Relaxed structures from a DFT study of a neutral Bi atom on As's site in clean GaAs(001)-c(4×4)β

They can include metastable forms and reference structures, such as a clean host or a free molecule. Learned potentials proposed many of the starting structures, and made any amorphous part.

A slab (As61BiGa48H12), relaxed in r2SCAN+rVV10 with the first 28 atoms held:
122
Lattice="11.2954 0 0 0 11.2954 0 0 0 32.5" pbc="T T F"
H 3.413 0.589 6
H 9.061 0.589 6
H 5.058 2.235 6
H 10.706 2.235 6
H 0.589 3.413 6
H 6.237 3.413 6
H 3.413 6.237 6
H 9.061 6.237 6
H 5.058 7.882 6
H 10.706 7.882 6
H 0.589 9.061 6
H 6.237 9.061 6
As 4.236 1.412 6.994
As 9.883 1.412 6.994
As 1.412 4.236 6.994
As 7.06 4.236 6.994
As 4.236 7.06 6.994
As 9.883 7.06 6.994
As 1.412 9.883 6.994
As 7.06 9.883 6.994
Ga 0 0 8.406
Ga 5.648 0 8.406
Ga 2.824 2.824 8.406
Ga 8.472 2.824 8.406
Ga 0 5.648 8.406
Ga 5.648 5.648 8.406
Ga 2.824 8.472 8.406
Ga 8.472 8.472 8.406
As 1.423 1.373 9.816
As 7.071 1.373 9.819
As 4.197 4.246 9.822
As 9.845 4.247 9.814
As 1.423 7.021 9.819
As 7.07 7.021 9.814
As 4.197 9.895 9.814
As 9.845 9.894 9.821
Ga 5.611 2.784 11.202
Ga 11.257 2.787 11.193
Ga 5.609 8.434 11.191
Ga 11.259 8.433 11.202
Ga 2.747 5.574 11.268
Ga 8.397 5.573 11.258
Ga 2.75 11.221 11.26
Ga 8.397 11.223 11.269
As 4.189 1.36 12.622
As 9.841 1.373 12.621
As 4.194 7.02 12.618
As 9.835 7.01 12.618
As 1.339 4.167 12.665
As 6.998 4.172 12.663
As 1.352 9.819 12.665
As 6.988 9.813 12.662
Ga 2.774 2.757 14.049
Ga 5.59 5.607 14.048
Ga 8.422 8.406 14.049
Ga 8.434 2.773 14.058
Ga 11.222 5.597 14.058
Ga 2.79 8.417 14.058
Ga 5.58 11.239 14.058
Ga 11.24 11.256 14.05
As 7.011 1.354 15.446
As 4.179 4.186 15.444
As 1.36 7.004 15.446
As 9.826 9.833 15.444
As 1.363 1.356 15.474
As 9.825 4.188 15.497
As 7.009 7.002 15.472
As 4.182 9.831 15.497
Ga 5.591 2.765 16.843
Ga 11.25 8.428 16.846
Ga 11.253 2.767 16.9
Ga 2.759 5.585 16.852
Ga 8.401 5.601 16.911
Ga 5.607 8.407 16.902
Ga 2.762 11.247 16.908
Ga 8.422 11.244 16.855
As 9.833 1.329 18.288
As 4.186 1.391 18.291
As 1.389 4.183 18.298
As 6.977 4.151 18.288
As 4.154 6.979 18.281
As 9.853 7.033 18.28
As 1.327 9.83 18.295
As 7.03 9.851 18.287
Ga 8.416 2.748 19.68
Ga 5.509 5.512 19.693
Ga 11.256 5.601 19.678
Ga 2.75 8.413 19.68
Ga 8.492 8.489 19.698
Ga 5.599 11.259 19.678
Ga 2.783 2.78 19.754
Ga 11.238 11.241 19.751
As 6.997 6.996 20.909
As 9.89 4.123 21.039
As 4.122 9.891 21.04
As 7.013 1.348 21.13
As 1.365 1.364 21.128
As 1.349 7.012 21.13
As 4.155 4.155 21.279
As 9.859 9.86 21.258
Ga 8.407 5.583 22.243
Ga 5.585 8.409 22.241
Ga 8.522 0.147 22.643
Ga 5.512 2.553 22.636
Ga 11.258 2.76 22.577
Ga 2.553 5.511 22.637
Ga 0.147 8.522 22.642
Ga 2.759 11.257 22.578
As 7.12 4.204 23.768
As 9.724 6.95 23.751
As 4.206 7.121 23.765
As 6.95 9.724 23.752
As 4.091 1.277 24.17
As 9.982 1.397 24.168
As 1.277 4.091 24.171
As 1.396 9.981 24.169
As 8.076 8.076 25.245
As 8.866 3.313 25.26
As 10.652 5.2 25.262
As 3.313 8.864 25.26
As 5.2 10.651 25.262
Bi 6.076 6.077 25.486

A slab (As61BiGa48H12), relaxed in r2SCAN+rVV10 with the first 28 atoms held:
122
Lattice="11.2954 0 0 0 11.2954 0 0 0 32.5" pbc="T T F"
H 3.413 0.589 6
H 9.061 0.589 6
H 5.058 2.235 6
H 10.706 2.235 6
H 0.589 3.413 6
H 6.237 3.413 6
H 3.413 6.237 6
H 9.061 6.237 6
H 5.058 7.882 6
H 10.706 7.882 6
H 0.589 9.061 6
H 6.237 9.061 6
As 4.236 1.412 6.994
As 9.883 1.412 6.994
As 1.412 4.236 6.994
As 7.06 4.236 6.994
As 4.236 7.06 6.994
As 9.883 7.06 6.994
As 1.412 9.883 6.994
As 7.06 9.883 6.994
Ga 0 0 8.406
Ga 5.648 0 8.406
Ga 2.824 2.824 8.406
Ga 8.472 2.824 8.406
Ga 0 5.648 8.406
Ga 5.648 5.648 8.406
Ga 2.824 8.472 8.406
Ga 8.472 8.472 8.406
As 1.423 1.373 9.816
As 7.07 1.373 9.82
As 4.197 4.246 9.821
As 9.845 4.247 9.815
As 1.423 7.021 9.819
As 7.071 7.021 9.814
As 4.197 9.895 9.814
As 9.845 9.894 9.821
Ga 5.61 2.785 11.203
Ga 11.257 2.786 11.193
Ga 5.61 8.434 11.19
Ga 11.259 8.433 11.203
Ga 2.748 5.574 11.268
Ga 8.397 5.573 11.258
Ga 2.75 11.221 11.26
Ga 8.397 11.222 11.268
As 4.189 1.361 12.622
As 9.841 1.372 12.621
As 4.196 7.019 12.618
As 9.834 7.011 12.619
As 1.339 4.167 12.665
As 6.996 4.174 12.663
As 1.351 9.819 12.666
As 6.989 9.812 12.662
Ga 2.773 2.757 14.051
Ga 8.432 2.772 14.054
Ga 5.59 5.609 14.052
Ga 11.223 5.598 14.056
Ga 2.791 8.416 14.056
Ga 8.421 8.405 14.051
Ga 5.581 11.239 14.056
Ga 11.24 11.256 14.052
As 7.011 1.354 15.444
As 4.178 4.187 15.446
As 1.363 7.003 15.444
As 9.826 9.832 15.446
As 1.362 1.356 15.477
As 9.823 4.187 15.49
As 7.009 7.003 15.48
As 4.183 9.831 15.493
Ga 5.592 2.766 16.841
Ga 11.253 8.426 16.844
Ga 11.246 2.769 16.897
Ga 2.757 5.584 16.855
Ga 8.407 5.596 16.911
Ga 5.605 8.413 16.907
Ga 2.765 11.244 16.907
Ga 8.421 11.245 16.855
As 9.83 1.332 18.29
As 4.187 1.391 18.287
As 6.982 4.145 18.287
As 1.378 4.183 18.297
As 4.151 6.982 18.283
As 9.867 7.023 18.278
As 1.326 9.831 18.293
As 7.029 9.86 18.293
Ga 8.412 2.741 19.692
Ga 2.768 2.769 19.739
Ga 5.517 5.514 19.682
Ga 11.26 5.597 19.699
Ga 2.741 8.412 19.681
Ga 8.501 8.485 19.677
Ga 11.242 11.247 19.749
Ga 5.603 11.277 19.691
As 7.016 6.994 20.893
As 4.112 9.902 21.029
As 1.36 1.367 21.139
As 9.887 4.111 21.057
As 7.012 1.362 21.17
As 4.143 4.15 21.241
As 1.356 7.011 21.154
As 9.863 9.854 21.236
Ga 5.598 8.425 22.193
Ga 8.406 5.575 22.252
Ga 8.539 0.122 22.641
Ga 5.472 2.585 22.642
Ga 11.258 2.762 22.607
Ga 2.589 5.499 22.636
Ga 0.136 8.532 22.645
Ga 2.754 11.252 22.587
As 4.292 7.097 23.736
As 6.944 9.711 23.739
As 6.988 4.333 23.78
As 9.708 6.961 23.754
As 4.08 1.275 24.179
As 10.052 1.286 24.157
As 1.293 4.11 24.175
As 1.433 9.938 24.187
As 6.058 6.139 25.197
As 7.907 7.929 25.195
As 10.808 5.371 25.31
As 3.369 8.817 25.254
As 5.208 10.645 25.253
Bi 8.842 3.312 25.539

A slab (As61BiGa48H12), relaxed in r2SCAN+rVV10 with the first 28 atoms held:
122
Lattice="11.2954 0 0 0 11.2954 0 0 0 32.5" pbc="T T F"
H 3.413 0.589 6
H 9.061 0.589 6
H 5.058 2.235 6
H 10.706 2.235 6
H 0.589 3.413 6
H 6.237 3.413 6
H 3.413 6.237 6
H 9.061 6.237 6
H 5.058 7.882 6
H 10.706 7.882 6
H 0.589 9.061 6
H 6.237 9.061 6
As 4.236 1.412 6.994
As 9.883 1.412 6.994
As 1.412 4.236 6.994
As 7.06 4.236 6.994
As 4.236 7.06 6.994
As 9.883 7.06 6.994
As 1.412 9.883 6.994
As 7.06 9.883 6.994
Ga 0 0 8.406
Ga 5.648 0 8.406
Ga 2.824 2.824 8.406
Ga 8.472 2.824 8.406
Ga 0 5.648 8.406
Ga 5.648 5.648 8.406
Ga 2.824 8.472 8.406
Ga 8.472 8.472 8.406
As 1.423 1.373 9.816
As 7.071 1.373 9.819
As 4.197 4.246 9.821
As 9.845 4.247 9.814
As 1.423 7.021 9.819
As 7.071 7.021 9.814
As 4.197 9.895 9.814
As 9.845 9.895 9.821
Ga 5.609 2.783 11.202
Ga 11.257 2.787 11.194
Ga 5.61 8.434 11.191
Ga 11.259 8.433 11.202
Ga 2.748 5.574 11.269
Ga 8.398 5.574 11.257
Ga 2.749 11.22 11.259
Ga 8.397 11.223 11.269
As 4.188 1.36 12.622
As 9.841 1.373 12.622
As 4.196 7.019 12.619
As 9.835 7.011 12.62
As 1.339 4.167 12.666
As 6.998 4.173 12.659
As 1.351 9.819 12.665
As 6.988 9.812 12.663
Ga 5.594 5.606 14.048
Ga 2.773 2.756 14.051
Ga 8.432 2.775 14.055
Ga 11.224 5.598 14.058
Ga 2.79 8.416 14.056
Ga 8.423 8.407 14.051
Ga 5.579 11.238 14.058
Ga 11.24 11.255 14.05
As 7.009 1.356 15.442
As 4.182 4.185 15.442
As 1.363 7.005 15.446
As 9.827 9.834 15.447
As 1.36 1.354 15.477
As 9.823 4.19 15.494
As 7.012 7 15.476
As 4.18 9.829 15.497
Ga 5.592 2.766 16.843
Ga 2.763 5.583 16.849
Ga 11.252 8.428 16.848
Ga 11.241 2.765 16.897
Ga 8.412 5.606 16.918
Ga 5.604 8.402 16.902
Ga 2.76 11.243 16.91
Ga 8.419 11.249 16.851
As 9.82 1.333 18.295
As 4.187 1.389 18.287
As 1.382 4.182 18.283
As 6.983 4.152 18.286
As 4.154 6.974 18.285
As 9.867 7.035 18.293
As 1.324 9.83 18.3
As 7.031 9.85 18.277
Ga 2.763 2.772 19.732
Ga 8.413 2.761 19.695
Ga 5.527 5.515 19.692
Ga 11.277 5.599 19.691
Ga 2.745 8.405 19.682
Ga 8.498 8.504 19.694
Ga 5.601 11.253 19.671
Ga 11.227 11.242 19.752
As 7.014 7.01 20.905
As 4.116 9.888 21.032
As 7.01 1.339 21.143
As 1.355 1.362 21.125
As 9.902 4.127 21.051
As 4.14 4.147 21.249
As 1.368 7.006 21.158
As 9.855 9.87 21.27
Ga 8.448 5.622 22.244
Ga 5.602 8.43 22.228
Ga 5.335 2.409 22.563
Ga 11.277 2.775 22.593
Ga 2.704 11.206 22.567
Ga 8.539 0.172 22.679
Ga 2.604 5.511 22.662
Ga 0.127 8.509 22.652
As 9.723 6.968 23.782
As 4.309 7.111 23.792
As 6.935 9.755 23.758
Bi 7.013 4.198 23.965
As 3.988 1.226 24.178
As 10.041 1.394 24.197
As 1.321 4.094 24.177
As 1.39 9.93 24.182
As 7.953 8.024 25.234
As 10.755 5.256 25.299
As 3.318 8.821 25.262
As 5.165 10.64 25.268
As 6.044 6.355 25.398
As 9.104 3.307 25.482

A slab (As61BiGa48H12), relaxed in r2SCAN+rVV10 with the first 28 atoms held:
122
Lattice="11.2954 0 0 0 11.2954 0 0 0 32.5" pbc="T T F"
H 3.413 0.589 6
H 9.061 0.589 6
H 5.058 2.235 6
H 10.706 2.235 6
H 0.589 3.413 6
H 6.237 3.413 6
H 3.413 6.237 6
H 9.061 6.237 6
H 5.058 7.882 6
H 10.706 7.882 6
H 0.589 9.061 6
H 6.237 9.061 6
As 4.236 1.412 6.994
As 9.883 1.412 6.994
As 1.412 4.236 6.994
As 7.06 4.236 6.994
As 4.236 7.06 6.994
As 9.883 7.06 6.994
As 1.412 9.883 6.994
As 7.06 9.883 6.994
Ga 0 0 8.406
Ga 5.648 0 8.406
Ga 2.824 2.824 8.406
Ga 8.472 2.824 8.406
Ga 0 5.648 8.406
Ga 5.648 5.648 8.406
Ga 2.824 8.472 8.406
Ga 8.472 8.472 8.406
As 1.423 1.373 9.816
As 7.07 1.373 9.819
As 4.197 4.246 9.821
As 9.845 4.246 9.814
As 1.423 7.021 9.819
As 7.071 7.021 9.814
As 4.197 9.895 9.815
As 9.845 9.894 9.821
Ga 5.61 2.785 11.202
Ga 11.257 2.786 11.193
Ga 5.61 8.434 11.191
Ga 11.259 8.433 11.202
Ga 2.748 5.573 11.269
Ga 8.397 5.574 11.257
Ga 2.749 11.22 11.26
Ga 8.396 11.222 11.269
As 4.188 1.362 12.62
As 9.84 1.373 12.622
As 4.196 7.019 12.618
As 9.834 7.01 12.619
As 1.339 4.167 12.665
As 6.998 4.174 12.663
As 1.351 9.817 12.666
As 6.988 9.812 12.663
Ga 2.773 2.757 14.051
Ga 8.433 2.774 14.057
Ga 5.593 5.609 14.051
Ga 11.223 5.596 14.057
Ga 2.791 8.414 14.057
Ga 8.423 8.405 14.051
Ga 5.578 11.241 14.055
Ga 11.239 11.255 14.05
As 7.007 1.356 15.442
As 4.181 4.187 15.444
As 1.363 7 15.446
As 9.826 9.833 15.446
As 1.362 1.353 15.474
As 9.826 4.188 15.496
As 7.01 7.004 15.479
As 4.18 9.832 15.493
Ga 5.588 2.764 16.844
Ga 11.254 8.427 16.844
Ga 11.25 2.764 16.899
Ga 2.762 5.584 16.855
Ga 8.406 5.6 16.914
Ga 5.608 8.418 16.904
Ga 2.759 11.241 16.909
Ga 8.416 11.246 16.85
As 9.826 1.325 18.286
As 4.184 1.382 18.289
As 6.978 4.148 18.286
As 1.397 4.168 18.294
As 4.149 6.996 18.278
As 9.864 7.033 18.28
As 1.324 9.827 18.302
As 7.026 9.867 18.294
Ga 8.408 2.736 19.682
Ga 5.512 5.527 19.671
Ga 11.277 5.596 19.668
Ga 2.752 8.423 19.696
Ga 8.502 8.504 19.684
Ga 5.593 11.271 19.7
Ga 2.776 2.752 19.758
Ga 11.224 11.235 19.753
As 7.006 7.015 20.881
As 9.899 4.116 21.013
As 1.351 1.335 21.143
As 1.361 7.001 21.139
As 4.113 9.907 21.07
As 7 1.364 21.163
As 4.162 4.152 21.234
As 9.854 9.857 21.276
Ga 8.448 5.614 22.189
Ga 5.599 8.419 22.23
Ga 11.239 2.751 22.566
Ga 2.586 5.479 22.617
Ga 0.138 8.492 22.648
Ga 2.709 11.221 22.632
Ga 8.508 0.144 22.664
Ga 5.527 2.636 22.662
As 7.12 4.33 23.729
As 4.326 7.016 23.737
As 9.731 6.924 23.754
As 6.939 9.682 23.802
As 1.286 4.067 24.142
As 9.933 1.443 24.181
As 1.434 9.839 24.206
Bi 3.998 1.398 24.529
As 6.124 6.071 25.191
As 7.944 7.884 25.202
As 8.822 3.376 25.258
As 10.67 5.188 25.258
As 3.337 8.66 25.287
As 5.246 10.364 25.453

A slab (As61BiGa48H12), relaxed in r2SCAN+rVV10 with the first 28 atoms held:
122
Lattice="11.2954 0 0 0 11.2954 0 0 0 32.5" pbc="T T F"
H 3.413 0.589 6
H 9.061 0.589 6
H 5.058 2.235 6
H 10.706 2.235 6
H 0.589 3.413 6
H 6.237 3.413 6
H 3.413 6.237 6
H 9.061 6.237 6
H 5.058 7.882 6
H 10.706 7.882 6
H 0.589 9.061 6
H 6.237 9.061 6
As 4.236 1.412 6.994
As 9.883 1.412 6.994
As 1.412 4.236 6.994
As 7.06 4.236 6.994
As 4.236 7.06 6.994
As 9.883 7.06 6.994
As 1.412 9.883 6.994
As 7.06 9.883 6.994
Ga 0 0 8.406
Ga 5.648 0 8.406
Ga 2.824 2.824 8.406
Ga 8.472 2.824 8.406
Ga 0 5.648 8.406
Ga 5.648 5.648 8.406
Ga 2.824 8.472 8.406
Ga 8.472 8.472 8.406
As 1.423 1.374 9.814
As 7.07 1.373 9.821
As 4.197 4.246 9.823
As 9.845 4.246 9.814
As 1.423 7.021 9.821
As 7.071 7.021 9.808
As 4.197 9.894 9.814
As 9.846 9.895 9.823
Ga 5.609 2.784 11.206
Ga 11.258 2.786 11.192
Ga 5.613 8.431 11.186
Ga 11.26 8.434 11.206
Ga 2.748 5.573 11.271
Ga 8.395 5.576 11.252
Ga 2.749 11.222 11.258
Ga 8.398 11.224 11.271
As 4.186 1.358 12.624
As 9.844 1.376 12.624
As 4.202 7.019 12.615
As 9.828 7.011 12.616
As 1.337 4.165 12.667
As 6.998 4.18 12.66
As 1.355 9.822 12.668
As 6.989 9.806 12.66
Ga 2.771 2.755 14.055
Ga 8.436 2.786 14.052
Ga 5.591 5.608 14.056
Ga 11.211 5.594 14.051
Ga 2.803 8.419 14.052
Ga 8.422 8.406 14.056
Ga 5.578 11.227 14.052
Ga 11.242 11.259 14.055
As 7.01 1.355 15.415
As 4.178 4.184 15.447
As 1.362 7.003 15.416
As 9.829 9.835 15.447
As 1.362 1.356 15.489
As 9.821 4.192 15.509
As 7.01 7.003 15.487
As 4.186 9.827 15.509
Ga 5.59 2.742 16.826
Ga 2.736 5.584 16.835
Ga 11.276 8.427 16.827
Ga 8.421 11.27 16.835
Ga 11.248 2.77 16.915
Ga 8.4 5.607 16.933
Ga 5.612 8.405 16.925
Ga 2.764 11.242 16.923
As 9.83 1.327 18.303
As 4.185 1.392 18.303
As 6.97 4.114 18.277
As 1.39 4.182 18.31
As 4.117 6.972 18.271
As 9.898 7.041 18.271
As 1.324 9.827 18.31
As 7.039 9.895 18.278
Ga 5.389 5.39 19.628
Ga 8.623 8.62 19.628
Ga 8.409 2.735 19.707
Ga 11.274 5.604 19.707
Ga 2.738 8.407 19.707
Ga 5.602 11.276 19.707
Ga 2.759 2.755 19.776
Ga 11.253 11.255 19.777
Bi 7.006 7.005 20.902
As 9.941 4.071 21.051
As 4.07 9.941 21.051
As 1.358 1.357 21.177
As 7.006 1.358 21.183
As 1.359 7.005 21.184
As 4.113 4.112 21.311
As 9.898 9.899 21.312
Ga 8.529 5.48 22.345
Ga 5.483 8.532 22.344
Ga 11.266 2.746 22.637
Ga 2.745 11.265 22.637
Ga 8.512 0.152 22.699
Ga 5.499 2.564 22.698
Ga 2.565 5.498 22.699
Ga 0.152 8.512 22.698
As 7.09 4.266 23.849
As 9.745 6.922 23.846
As 4.267 7.09 23.845
As 6.921 9.746 23.848
As 4.075 1.282 24.235
As 9.937 1.435 24.235
As 1.282 4.075 24.236
As 1.434 9.935 24.235
As 6.103 6.104 25.241
As 7.91 7.909 25.242
As 8.836 3.345 25.374
As 10.668 5.179 25.373
As 3.344 8.832 25.373
As 5.176 10.667 25.373

A slab (As61BiGa48H12), relaxed in r2SCAN+rVV10 with the first 28 atoms held:
122
Lattice="11.2954 0 0 0 11.2954 0 0 0 32.5" pbc="T T F"
H 3.413 0.589 6
H 9.061 0.589 6
H 5.058 2.235 6
H 10.706 2.235 6
H 0.589 3.413 6
H 6.237 3.413 6
H 3.413 6.237 6
H 9.061 6.237 6
H 5.058 7.882 6
H 10.706 7.882 6
H 0.589 9.061 6
H 6.237 9.061 6
As 4.236 1.412 6.994
As 9.883 1.412 6.994
As 1.412 4.236 6.994
As 7.06 4.236 6.994
As 4.236 7.06 6.994
As 9.883 7.06 6.994
As 1.412 9.883 6.994
As 7.06 9.883 6.994
Ga 0 0 8.406
Ga 5.648 0 8.406
Ga 2.824 2.824 8.406
Ga 8.472 2.824 8.406
Ga 0 5.648 8.406
Ga 5.648 5.648 8.406
Ga 2.824 8.472 8.406
Ga 8.472 8.472 8.406
As 1.423 1.373 9.817
As 7.07 1.373 9.82
As 4.197 4.246 9.817
As 9.845 4.247 9.816
As 1.423 7.021 9.82
As 7.071 7.021 9.814
As 4.197 9.895 9.816
As 9.845 9.895 9.82
Ga 5.608 2.786 11.199
Ga 11.256 2.786 11.195
Ga 5.611 8.434 11.193
Ga 11.258 8.434 11.201
Ga 2.75 5.571 11.266
Ga 8.397 5.574 11.259
Ga 2.749 11.22 11.262
Ga 8.397 11.222 11.268
As 4.188 1.365 12.62
As 9.839 1.371 12.623
As 4.196 7.015 12.617
As 9.835 7.012 12.62
As 1.343 4.166 12.664
As 6.993 4.174 12.661
As 1.349 9.818 12.667
As 6.99 9.813 12.664
Ga 2.771 2.755 14.056
Ga 8.425 2.772 14.052
Ga 5.592 5.609 14.055
Ga 11.23 5.6 14.052
Ga 2.788 8.408 14.052
Ga 8.424 8.407 14.055
Ga 5.583 11.247 14.052
Ga 11.238 11.255 14.054
As 1.359 1.352 15.482
As 7.01 1.355 15.453
As 4.179 4.186 15.45
As 9.825 4.188 15.473
As 1.362 7.003 15.453
As 7.012 7.005 15.483
As 4.181 9.832 15.473
As 9.827 9.834 15.455
Ga 5.585 2.764 16.852
Ga 11.229 2.768 16.889
Ga 2.758 5.579 16.861
Ga 8.426 5.6 16.901
Ga 5.606 8.432 16.892
Ga 11.254 8.429 16.858
Ga 2.762 11.223 16.898
Ga 8.423 11.248 16.867
As 9.834 1.327 18.309
As 4.18 1.36 18.279
As 7.011 4.145 18.271
As 1.357 4.177 18.286
As 4.147 7.014 18.263
As 9.863 7.034 18.295
As 1.324 9.832 18.315
As 7.031 9.86 18.302
Ga 5.604 5.607 19.606
Ga 2.687 2.684 19.692
Ga 8.417 2.742 19.707
Ga 11.26 5.599 19.705
Ga 2.744 8.415 19.707
Ga 8.515 8.512 19.711
Ga 5.596 11.262 19.705
Ga 11.234 11.236 19.789
As 7.036 7.035 20.92
As 9.893 4.116 21.062
As 4.115 9.894 21.062
As 1.338 1.338 21.198
As 7.035 1.323 21.176
As 1.324 7.035 21.176
As 9.863 9.863 21.294
Bi 4.157 4.158 21.354
Ga 5.582 8.414 22.249
Ga 8.412 5.581 22.25
Ga 11.24 2.78 22.64
Ga 2.779 11.24 22.641
Ga 8.538 0.131 22.684
Ga 0.132 8.539 22.683
Ga 5.611 2.438 22.818
Ga 2.438 5.611 22.819
As 7.094 4.28 23.822
As 9.694 6.937 23.795
As 4.281 7.094 23.82
As 6.937 9.694 23.796
As 9.924 1.449 24.232
As 1.449 9.923 24.233
As 4.119 1.206 24.284
As 1.205 4.119 24.286
As 6.08 6.081 25.244
As 7.898 7.898 25.231
As 8.806 3.369 25.352
As 10.583 5.229 25.362
As 3.369 8.805 25.352
As 5.228 10.583 25.362

A slab (As61BiGa48H12), relaxed in r2SCAN+rVV10 with the first 28 atoms held:
122
Lattice="11.2954 0 0 0 11.2954 0 0 0 32.5" pbc="T T F"
H 3.413 0.589 6
H 9.061 0.589 6
H 5.058 2.235 6
H 10.706 2.235 6
H 0.589 3.413 6
H 6.237 3.413 6
H 3.413 6.237 6
H 9.061 6.237 6
H 5.058 7.882 6
H 10.706 7.882 6
H 0.589 9.061 6
H 6.237 9.061 6
As 4.236 1.412 6.994
As 9.883 1.412 6.994
As 1.412 4.236 6.994
As 7.06 4.236 6.994
As 4.236 7.06 6.994
As 9.883 7.06 6.994
As 1.412 9.883 6.994
As 7.06 9.883 6.994
Ga 0 0 8.406
Ga 5.648 0 8.406
Ga 2.824 2.824 8.406
Ga 8.472 2.824 8.406
Ga 0 5.648 8.406
Ga 5.648 5.648 8.406
Ga 2.824 8.472 8.406
Ga 8.472 8.472 8.406
As 1.422 1.374 9.816
As 7.07 1.373 9.82
As 4.197 4.246 9.823
As 9.845 4.246 9.81
As 1.423 7.021 9.82
As 7.07 7.021 9.814
As 4.197 9.895 9.812
As 9.845 9.895 9.823
Ga 5.61 2.783 11.204
Ga 11.254 2.789 11.191
Ga 5.609 8.435 11.19
Ga 11.26 8.433 11.204
Ga 2.748 5.575 11.272
Ga 8.399 5.571 11.252
Ga 2.751 11.219 11.258
Ga 8.396 11.222 11.272
As 4.187 1.357 12.622
As 9.839 1.378 12.621
As 4.196 7.022 12.621
As 9.835 7.004 12.615
As 1.333 4.168 12.665
As 7.003 4.172 12.659
As 1.354 9.82 12.666
As 6.985 9.811 12.665
Ga 2.765 2.752 14.044
Ga 5.601 5.61 14.043
Ga 8.419 8.394 14.043
Ga 11.243 11.265 14.044
Ga 8.43 2.773 14.064
Ga 11.222 5.599 14.064
Ga 2.791 8.418 14.063
Ga 5.578 11.238 14.063
As 4.183 4.183 15.417
As 9.829 9.829 15.417
As 1.36 1.357 15.484
As 7.005 1.355 15.452
As 9.824 4.188 15.504
As 1.362 7.007 15.452
As 7.012 7.001 15.486
As 4.18 9.832 15.508
Ga 5.567 2.767 16.837
Ga 2.78 5.577 16.832
Ga 11.25 8.45 16.837
Ga 8.427 11.224 16.832
Ga 11.246 2.77 16.913
Ga 8.407 5.597 16.928
Ga 5.607 8.409 16.915
Ga 2.758 11.247 16.924
As 9.825 1.297 18.276
As 4.175 1.395 18.31
As 6.95 4.147 18.282
As 1.417 4.185 18.283
As 4.147 6.977 18.285
As 9.863 7.061 18.274
As 1.319 9.835 18.317
As 7.033 9.863 18.292
Ga 8.321 2.652 19.629
Ga 0.06 5.692 19.629
Ga 5.499 5.512 19.703
Ga 2.754 8.416 19.695
Ga 8.501 8.508 19.703
Ga 5.591 11.259 19.695
Ga 2.766 2.777 19.786
Ga 11.231 11.247 19.786
As 6.973 7.037 20.892
As 4.129 9.881 21.038
Bi 9.969 4.042 21.139
As 1.389 1.326 21.192
As 6.976 1.327 21.183
As 1.388 7.034 21.183
As 4.144 4.154 21.294
As 9.856 9.866 21.293
Ga 5.584 8.427 22.246
Ga 8.322 5.686 22.31
Ga 2.798 11.21 22.596
Ga 8.522 0.148 22.691
Ga 5.486 2.578 22.682
Ga 2.566 5.487 22.691
Ga 0.138 8.524 22.682
Ga 0.117 2.598 22.87
As 7.024 4.339 23.828
As 9.671 6.986 23.826
As 4.295 7.081 23.794
As 6.929 9.715 23.796
As 4.072 1.267 24.201
As 1.447 9.938 24.202
As 9.871 1.38 24.349
As 1.334 4.139 24.351
As 8.782 3.402 25.319
As 10.608 5.229 25.318
As 6.056 6.14 25.289
As 7.871 7.954 25.289
As 3.359 8.815 25.303
As 5.194 10.651 25.303
